Relaxed structures from a DFT study of these cases:
- a top Hf atom (originally bonded to 4 O and 3 Cl) carrying 1 HCOO (the surface has 1 Cl fewer) on chlorinated monoclinic HfO2(-111), with 9.2 Cl per nm²
- the reaction Hf* + 4 Cl* + 2 HCOOH(g) → Hf vacancy + HfCl2(HCOO)2(g) + 2 HCl(g) at a top Hf atom (originally bonded to 4 O and 3 Cl) on chlorinated monoclinic HfO2(-111), with 9.2 Cl per nm²
- the reaction Hf* + 4 Cl* → Hf vacancy + HfCl4(g) at a top Hf atom (originally bonded to 4 O and 3 Cl) on chlorinated monoclinic HfO2(-111), with 9.2 Cl per nm²
- the reaction Hf(HCOO)2* + 2 Cl* → Hf vacancy + HfCl2(HCOO)2(g) at a top Hf atom (originally bonded to 4 O and 3 Cl) on chlorinated monoclinic HfO2(-111), with 9.2 Cl per nm²
- the reaction Hf(HCOO)* + Cl* + HCOOH(g) → Hf(HCOO)2* + HCl(g) at a top Hf atom (originally bonded to 4 O and 3 Cl) on chlorinated monoclinic HfO2(-111), with 9.2 Cl per nm²
- a top Hf atom (originally bonded to 4 O and 3 Cl) carrying 2 HCOO (the surface has 2 Cl fewer) on chlorinated monoclinic HfO2(-111), with 9.2 Cl per nm²

They can include metastable forms and reference structures, such as a clean host or a free molecule. Learned potentials proposed many of the starting structures, and made any amorphous part.

A slab (C2Cl22H2Hf36O64), relaxed in r2SCAN+rVV10 with the first 42 atoms held:
126
Lattice="11.8704 0 0 -4.9449 11.0328 0 0 0 30" pbc="T T F"
Cl 4.511 2.11 6
Cl -1.092 5.788 6.001
Cl 5.171 9.465 6
Cl -0.351 2.509 6.469
Cl 5.913 6.187 6.468
Cl 0.31 9.863 6.469
Cl 7.944 3.608 6.684
Cl 2.34 7.286 6.684
Cl -3.265 10.963 6.684
Cl 7.888 0.628 6.99
Cl 2.283 4.305 6.99
Cl -3.322 7.982 6.99
O 10.39 0.469 8.192
Hf 9.594 2.335 8.177
O 4.785 4.146 8.191
Hf 3.989 6.012 8.177
O -0.821 7.824 8.192
Hf -1.616 9.69 8.177
Hf 3.752 2.41 8.281
Hf -1.853 6.087 8.281
Hf 4.413 9.765 8.281
O 4.139 0.48 8.472
O -1.466 4.158 8.473
O 4.799 7.835 8.473
Hf 6.124 0.074 8.667
Hf 0.519 3.752 8.666
Hf 6.784 7.429 8.666
O 1.78 2.051 8.759
O 8.045 5.729 8.76
O 2.44 9.406 8.759
Hf 0.452 0.42 8.874
Hf 6.717 4.098 8.874
Hf 1.112 7.775 8.874
O 5.896 2.092 9.122
O 0.29 5.77 9.121
O 6.556 9.447 9.121
O -0.585 2.196 9.509
O 5.681 5.873 9.509
O 0.076 9.551 9.509
O 8.383 2.891 9.671
O 2.777 6.569 9.671
O -2.828 10.246 9.671
O 3.762 2.921 10.388
O -1.84 6.606 10.377
O 4.423 10.281 10.384
O 1.022 3.863 10.749
O 7.283 7.541 10.738
O 6.618 0.201 10.753
O 0.229 0.289 10.988
O 6.495 3.966 10.984
O 0.882 7.649 10.984
Hf 5.438 2.04 11.285
Hf -0.164 5.714 11.286
Hf 6.106 9.374 11.265
O -1.409 4.081 11.445
O 4.853 7.763 11.438
O 4.188 0.413 11.47
Hf -0.271 2.314 11.621
Hf 5.993 5.992 11.63
Hf 0.381 9.68 11.65
Hf 8.535 3.475 11.661
Hf 2.92 7.168 11.655
Hf -2.681 10.83 11.68
O 9.676 1.68 11.84
O 4.065 5.374 11.839
O -1.543 9.05 11.868
Hf 8.42 0.058 11.966
Hf 2.827 3.749 11.974
Hf -2.772 7.407 11.965
O 1.76 1.814 12.293
O 8.038 5.491 12.268
O 2.411 9.188 12.264
O 7.239 1.921 12.512
O 1.634 5.597 12.497
O -3.986 9.261 12.487
O 4.511 2.862 12.888
O -1.113 6.512 12.876
O 5.157 10.156 12.888
O 6.144 6.556 13.635
O -0.142 2.869 13.655
O 3.241 7.281 13.732
O 0.495 10.209 13.688
O 8.874 3.57 13.758
O -2.387 10.923 13.812
O 7.977 0.009 14.117
O 2.387 3.704 14.124
O -3.191 7.36 14.128
Hf 1.542 1.692 14.401
Hf 7.834 5.361 14.382
Hf 2.145 9.038 14.392
O 6.484 3.764 14.532
Hf 2.111 5.722 14.548
O 0.814 7.42 14.476
Hf -3.526 9.364 14.54
O 0.21 0.047 14.601
Hf 7.737 2.03 14.554
O 9.703 1.581 14.902
O 4.096 5.333 14.935
Hf 5.126 10.669 14.945
Hf 4.496 3.387 14.995
Hf -1.132 7.073 15.035
O 3.44 1.654 15.126
O -2.129 5.303 15.136
Hf 4.881 7.169 15.135
O -1.599 9.027 15.095
Hf -1.351 3.423 15.178
O 3.983 8.997 15.242
Hf -0.711 10.82 15.301
O 6.418 8.708 15.523
Cl 0.398 5.065 16.214
Cl 6.023 1.508 16.255
O 2.606 6.859 16.347
Cl 0.441 2.144 16.616
Cl 6.863 5.998 16.559
Cl 1.18 9.537 16.616
C 6.962 8.845 16.752
O -3.778 9.302 16.772
Cl 8.649 3.207 16.877
Cl 3.874 3.74 17.333
O 4.517 7.237 17.331
C 3.305 6.963 17.407
Cl -1.502 7.234 17.413
Cl 5.041 10.832 17.376
Cl -1.586 10.985 17.511
H 6.392 8.518 17.615
H 2.816 6.839 18.377

A slab (C2Cl22H2Hf36O64), relaxed in r2SCAN+rVV10 with the first 42 atoms held:
126
Lattice="11.8704 0 0 -4.9449 11.0328 0 0 0 30" pbc="T T F"
Cl 4.511 2.11 6
Cl -1.092 5.788 6.001
Cl 5.171 9.465 6
Cl -0.351 2.509 6.469
Cl 5.913 6.187 6.468
Cl 0.31 9.863 6.469
Cl 7.944 3.608 6.684
Cl 2.34 7.286 6.684
Cl -3.265 10.963 6.684
Cl 7.888 0.628 6.99
Cl 2.283 4.305 6.99
Cl -3.322 7.982 6.99
O 10.39 0.469 8.192
Hf 9.594 2.335 8.177
O 4.785 4.146 8.191
Hf 3.989 6.012 8.177
O -0.821 7.824 8.192
Hf -1.616 9.69 8.177
Hf 3.752 2.41 8.281
Hf -1.853 6.087 8.281
Hf 4.413 9.765 8.281
O 4.139 0.48 8.472
O -1.466 4.158 8.473
O 4.799 7.835 8.473
Hf 6.124 0.074 8.667
Hf 0.519 3.752 8.666
Hf 6.784 7.429 8.666
O 1.78 2.051 8.759
O 8.045 5.729 8.76
O 2.44 9.406 8.759
Hf 0.452 0.42 8.874
Hf 6.717 4.098 8.874
Hf 1.112 7.775 8.874
O 5.896 2.092 9.122
O 0.29 5.77 9.121
O 6.556 9.447 9.121
O -0.585 2.196 9.509
O 5.681 5.873 9.509
O 0.076 9.551 9.509
O 8.383 2.891 9.671
O 2.777 6.569 9.671
O -2.828 10.246 9.671
O 3.754 2.919 10.405
O -1.833 6.596 10.379
O 4.418 10.282 10.383
O 7.283 7.554 10.737
O 6.622 0.181 10.751
O 1.02 3.868 10.754
O 0.231 0.295 10.984
O 6.491 3.962 10.984
O 0.892 7.644 10.988
Hf 5.416 2.051 11.309
Hf -0.15 5.702 11.281
Hf 6.101 9.382 11.268
O 4.842 7.77 11.428
O 4.194 0.409 11.471
O -1.411 4.085 11.453
Hf -0.266 2.314 11.625
Hf 8.532 3.467 11.649
Hf 5.979 5.999 11.615
Hf 0.392 9.669 11.624
Hf 2.918 7.15 11.683
Hf -2.684 10.842 11.673
O 9.674 1.68 11.831
O 4.063 5.377 11.836
O -1.536 9.051 11.832
Hf -2.784 7.43 11.947
Hf 8.418 0.053 11.97
Hf 2.835 3.747 12.019
O 8.023 5.496 12.243
O 1.757 1.822 12.316
O 2.417 9.166 12.316
O 7.237 1.895 12.51
O 1.635 5.591 12.535
O -3.978 9.276 12.5
O 4.517 2.884 12.921
O -1.11 6.52 12.873
O 5.152 10.182 12.871
O -0.132 2.89 13.645
O 6.128 6.609 13.606
O 8.836 3.564 13.73
O 0.544 10.251 13.654
O 3.263 7.259 13.783
O -2.375 10.936 13.758
O -3.225 7.36 14.075
O 2.372 3.695 14.151
O 3.026 11.02 14.155
Hf 7.799 5.366 14.327
Hf 1.567 1.692 14.438
Hf 2.222 9.009 14.436
O 0.202 0.061 14.497
Hf 7.698 2.027 14.543
O 6.488 3.734 14.516
O 0.857 7.415 14.487
Hf 2.142 5.698 14.626
Hf -3.498 9.364 14.561
O -1.509 8.975 14.833
O 9.666 1.615 14.861
O 4.149 5.322 14.912
Hf -1.132 7.034 14.931
Hf 5.171 10.732 14.923
O 3.52 1.625 15.071
Hf -1.373 3.446 15.117
O -2.182 5.3 15.079
Hf -0.694 10.784 15.118
Hf 4.52 3.401 15.157
Hf 4.959 7.144 15.195
O 4.145 9.002 15.175
O 6.692 8.738 15.725
O 6.73 5.957 16.063
Cl 5.995 1.439 16.308
Cl 0.274 5.215 16.264
Cl 0.246 2.2 16.58
Cl 0.918 9.5 16.63
Cl 2.852 6.964 16.77
Cl -2.738 10.652 16.77
Cl 8.64 3.238 16.868
O 5.715 4.231 17.039
C 6.465 8.559 17.029
C 6.483 5.168 17.101
Cl 3.067 3.593 17.161
Cl -2.172 7.346 17.191
O 5.572 7.785 17.337
Cl 4.957 10.896 17.35
H 7.127 9.063 17.73
H 7.002 5.438 18.024

A slab (C2Cl22H2Hf36O64), relaxed in r2SCAN+rVV10 with the first 42 atoms held:
126
Lattice="11.8704 0 0 -4.9449 11.0328 0 0 0 30" pbc="T T F"
Cl 4.511 2.11 6
Cl -1.092 5.788 6.001
Cl 5.171 9.465 6
Cl -0.351 2.509 6.469
Cl 5.913 6.187 6.468
Cl 0.31 9.863 6.469
Cl 7.944 3.608 6.684
Cl 2.34 7.286 6.684
Cl -3.265 10.963 6.684
Cl 7.888 0.628 6.99
Cl 2.283 4.305 6.99
Cl -3.322 7.982 6.99
O 10.39 0.469 8.192
Hf 9.594 2.335 8.177
O 4.785 4.146 8.191
Hf 3.989 6.012 8.177
O -0.821 7.824 8.192
Hf -1.616 9.69 8.177
Hf 3.752 2.41 8.281
Hf -1.853 6.087 8.281
Hf 4.413 9.765 8.281
O 4.139 0.48 8.472
O -1.466 4.158 8.473
O 4.799 7.835 8.473
Hf 6.124 0.074 8.667
Hf 0.519 3.752 8.666
Hf 6.784 7.429 8.666
O 1.78 2.051 8.759
O 8.045 5.729 8.76
O 2.44 9.406 8.759
Hf 0.452 0.42 8.874
Hf 6.717 4.098 8.874
Hf 1.112 7.775 8.874
O 5.896 2.092 9.122
O 0.29 5.77 9.121
O 6.556 9.447 9.121
O -0.585 2.196 9.509
O 5.681 5.873 9.509
O 0.076 9.551 9.509
O 8.383 2.891 9.671
O 2.777 6.569 9.671
O -2.828 10.246 9.671
O 3.765 2.924 10.396
O -1.841 6.594 10.372
O 4.418 10.273 10.4
O 1.018 3.872 10.744
O 7.281 7.546 10.744
O 6.624 0.191 10.751
O 0.227 0.292 10.984
O 6.487 3.956 10.99
O 0.89 7.649 10.978
Hf 5.449 2.033 11.303
Hf -0.165 5.707 11.272
Hf 6.082 9.391 11.286
O 4.857 7.76 11.447
O 4.193 0.413 11.451
O -1.42 4.085 11.466
Hf -0.276 2.32 11.611
Hf 5.998 5.987 11.624
Hf 0.383 9.669 11.625
Hf 8.515 3.452 11.688
Hf 2.924 7.165 11.665
Hf -2.681 10.843 11.653
O 9.678 1.679 11.826
O -1.545 9.053 11.823
O 4.072 5.37 11.854
Hf 8.411 0.078 11.993
Hf 2.823 3.746 11.977
Hf -2.783 7.412 11.956
O 1.753 1.829 12.288
O 8.033 5.478 12.27
O 2.403 9.174 12.3
O 1.643 5.604 12.504
O -3.978 9.274 12.489
O 7.228 1.898 12.552
O -1.094 6.543 12.85
O 4.489 2.84 12.908
O 5.152 10.175 12.927
O -0.1 2.928 13.626
O 6.154 6.543 13.641
O 3.288 7.292 13.747
O 0.524 10.282 13.651
O -2.388 10.954 13.741
O 8.805 3.541 13.777
O 2.392 3.722 14.139
O -3.225 7.347 14.087
O 3.026 11.02 14.098
Hf 1.512 1.681 14.397
Hf 7.816 5.331 14.393
O 0.863 7.445 14.424
Hf 2.215 9.045 14.416
O 0.2 0.054 14.536
Hf -3.514 9.357 14.514
O 6.459 3.713 14.58
Hf 2.139 5.743 14.558
Hf 7.741 1.974 14.71
O 9.761 1.623 14.775
O -1.526 8.986 14.785
Hf -1.099 7.064 14.932
Hf 4.46 3.377 14.997
O -2.103 5.315 15.006
O 4.111 5.35 14.976
Hf 5.136 10.721 15.008
Hf -1.348 3.457 15.105
Hf -0.738 10.808 15.115
O 3.381 1.643 15.163
Hf 4.955 7.146 15.158
O 4.096 8.984 15.257
O 6.659 8.664 15.661
Cl 0.373 5.168 16.232
Cl 5.817 1.54 16.303
O 2.62 6.976 16.334
Cl 0.295 2.186 16.608
Cl 6.801 5.951 16.575
Cl 0.869 9.489 16.594
Cl 8.645 3.38 16.818
Cl -2.693 10.532 16.806
Cl 8.515 0.298 16.94
C 6.598 9.161 16.908
O 6.084 10.247 17.07
Cl -1.869 7.308 17.247
Cl 3.656 3.768 17.316
C 3.301 7.078 17.409
O 4.524 7.299 17.366
H 7.018 8.538 17.701
H 2.782 6.996 18.369

A slab (C2Cl22H2Hf36O64), relaxed in r2SCAN+rVV10 with the first 42 atoms held:
126
Lattice="11.8704 0 0 -4.9449 11.0328 0 0 0 30" pbc="T T F"
Cl 4.511 2.11 6
Cl -1.092 5.788 6.001
Cl 5.171 9.465 6
Cl -0.351 2.509 6.469
Cl 5.913 6.187 6.468
Cl 0.31 9.863 6.469
Cl 7.944 3.608 6.684
Cl 2.34 7.286 6.684
Cl -3.265 10.963 6.684
Cl 7.888 0.628 6.99
Cl 2.283 4.305 6.99
Cl -3.322 7.982 6.99
O 10.39 0.469 8.192
Hf 9.594 2.335 8.177
O 4.785 4.146 8.191
Hf 3.989 6.012 8.177
O -0.821 7.824 8.192
Hf -1.616 9.69 8.177
Hf 3.752 2.41 8.281
Hf -1.853 6.087 8.281
Hf 4.413 9.765 8.281
O 4.139 0.48 8.472
O -1.466 4.158 8.473
O 4.799 7.835 8.473
Hf 6.124 0.074 8.667
Hf 0.519 3.752 8.666
Hf 6.784 7.429 8.666
O 1.78 2.051 8.759
O 8.045 5.729 8.76
O 2.44 9.406 8.759
Hf 0.452 0.42 8.874
Hf 6.717 4.098 8.874
Hf 1.112 7.775 8.874
O 5.896 2.092 9.122
O 0.29 5.77 9.121
O 6.556 9.447 9.121
O -0.585 2.196 9.509
O 5.681 5.873 9.509
O 0.076 9.551 9.509
O 8.383 2.891 9.671
O 2.777 6.569 9.671
O -2.828 10.246 9.671
O 3.765 2.924 10.396
O -1.841 6.594 10.372
O 4.418 10.273 10.4
O 1.018 3.872 10.744
O 7.281 7.546 10.744
O 6.624 0.191 10.751
O 0.226 0.292 10.984
O 6.487 3.956 10.99
O 0.89 7.649 10.978
Hf 5.449 2.033 11.303
Hf -0.165 5.707 11.272
Hf 6.082 9.391 11.286
O 4.857 7.76 11.447
O 4.193 0.413 11.451
O -1.42 4.085 11.466
Hf -0.276 2.32 11.611
Hf 5.998 5.987 11.624
Hf 0.383 9.669 11.625
Hf 8.515 3.452 11.688
Hf 2.924 7.165 11.665
Hf -2.681 10.843 11.653
O 9.678 1.679 11.826
O -1.545 9.054 11.823
O 4.072 5.37 11.854
Hf 8.411 0.078 11.993
Hf 2.823 3.746 11.977
Hf -2.783 7.412 11.956
O 1.753 1.829 12.288
O 8.033 5.478 12.269
O 2.403 9.174 12.3
O 1.643 5.604 12.504
O -3.978 9.274 12.489
O 7.228 1.898 12.552
O -1.094 6.543 12.85
O 4.489 2.84 12.908
O 5.152 10.175 12.927
O -0.1 2.928 13.626
O 6.154 6.543 13.641
O 3.288 7.292 13.747
O 0.524 10.282 13.651
O -2.388 10.954 13.741
O 8.805 3.54 13.777
O 2.392 3.722 14.139
O -3.225 7.347 14.087
O 3.026 11.02 14.098
Hf 1.512 1.681 14.397
Hf 7.816 5.331 14.393
O 0.863 7.445 14.424
Hf 2.215 9.045 14.416
O 0.2 0.054 14.536
Hf -3.514 9.357 14.514
O 6.459 3.713 14.58
Hf 2.139 5.743 14.558
Hf 7.742 1.974 14.71
O 9.761 1.623 14.775
O -1.526 8.986 14.785
Hf -1.099 7.064 14.932
Hf 4.46 3.377 14.997
O -2.103 5.315 15.006
O 4.111 5.35 14.976
Hf 5.136 10.721 15.007
Hf -1.348 3.457 15.105
Hf -0.738 10.808 15.115
O 3.382 1.643 15.163
Hf 4.955 7.146 15.158
O 4.096 8.984 15.257
O 6.659 8.664 15.66
Cl 0.372 5.168 16.233
Cl 5.816 1.54 16.304
O 2.619 6.976 16.334
Cl 0.295 2.186 16.608
Cl 6.801 5.951 16.575
Cl 0.869 9.489 16.594
Cl 8.645 3.38 16.818
Cl -2.693 10.532 16.806
Cl 8.514 0.299 16.939
C 6.598 9.161 16.908
O 6.083 10.247 17.07
Cl -1.869 7.308 17.247
Cl 3.657 3.768 17.316
C 3.301 7.077 17.409
O 4.524 7.299 17.366
H 7.016 8.538 17.701
H 2.782 6.995 18.369
